Relaxed point defects in Ag4CdGe2S7 (Cc)

Each is one defect in a periodic cell, named by the atoms that it adds and removes. Nearby atoms may have rearranged, and its site needn't be the most stable one. Unless it was free, the lattice is the bulk crystal's, which may come from another functional.

One Cd vacancy (Ag24Cd5Ge12S42), relaxed in r2SCAN:
83
Lattice="-0.6049 0 10.5705 8.7838 -10.2517 -0.0124 16.9627 0 10.5457" pbc="T T T"
Cd 7.399 -5.641 1.622
Ge 2.368 -1.208 2.159
S 5.433 -4.383 2.604
Ge 5.989 -2.226 2.889
S 9.407 -5.639 3.194
Ag 9.789 -8.193 3.592
S 4.099 -1.178 3.724
S 7.502 -8.867 4.504
Ag 13.456 -8.81 4.525
S 7.496 -2.125 4.545
Ag 8.509 -4.336 5.24
S 11.342 -7.989 5.573
Ag 12.213 -5.628 5.932
Ag 3.454 -2.23 5.967
S 15.261 -8.98 6.318
S 6.459 -5.595 6.399
Cd 7.087 -8.037 6.899
Cd 7.107 -1.148 6.885
S 10.319 -4.304 6.998
S 1.508 -0.908 6.958
Ge 10.801 -9.068 7.405
Ge 10.759 -2.189 7.435
S 13.903 -5.889 7.826
S 5.129 -2.45 7.877
Ge 14.491 -8.022 8.172
Ge 5.667 -4.582 8.213
S 9.09 -8.06 8.452
S 9.072 -1.198 8.515
S 12.55 -9.081 8.916
Ag 17.999 -8.809 9.043
Ag 9.454 -5.54 8.988
S 12.56 -2.24 8.971
S 7.198 -4.732 9.821
S 15.968 -1.364 9.783
S 15.717 -8.349 9.933
Ag 21.88 -8.021 9.948
Ag 13.112 -4.63 9.944
Ag 4.419 -1.151 10.045
Ag 8.247 -9.407 10.504
Ag 16.907 -6.201 10.462
Ag 8.015 -2.404 10.627
S 19.812 -9.106 10.829
S 11.075 -5.74 10.919
S 2.323 -2.286 10.902
Ag 11.886 -1.193 11.24
Ag 12.156 -8.044 11.257
Ag 20.71 -4.657 11.262
S 23.765 -8.091 11.635
S 14.977 -4.669 11.661
S 6.176 -1.077 11.793
S 10.116 -9.365 12.192
S 18.777 -5.972 12.18
S 9.993 -2.539 12.248
Cd 15.588 -2.249 12.175
Ge 19.218 -8.083 12.682
Ge 10.507 -4.628 12.723
S 13.855 -7.829 13.057
S 13.612 -0.95 13.125
Ge 22.927 -9.067 13.454
Ge 14.157 -5.713 13.461
S 17.472 -8.998 13.593
S 17.603 -2.2 13.73
Ag 9.053 -1.156 14.13
S 21.052 -8.016 14.222
Ag 17.918 -4.773 14.168
S 12.277 -4.586 14.251
S 15.66 -5.451 15.098
Ag 21.54 -5.661 15.238
Ag 12.73 -2.197 15.237
Ag 16.798 -7.703 15.631
Ag 16.661 -0.868 15.746
S 19.482 -4.569 16.168
S 10.66 -1.133 16.154
Ag 20.34 -9.029 16.482
S 14.628 -2.167 16.932
Cd 15.283 -4.599 17.484
S 18.436 -7.746 17.576
Ge 18.948 -5.646 17.995
S 22.061 -9.303 18.385
Ge 13.829 -1.175 18.754
S 17.261 -4.664 19.088
S 20.747 -5.654 19.529
Ag 17.669 -2.113 19.534
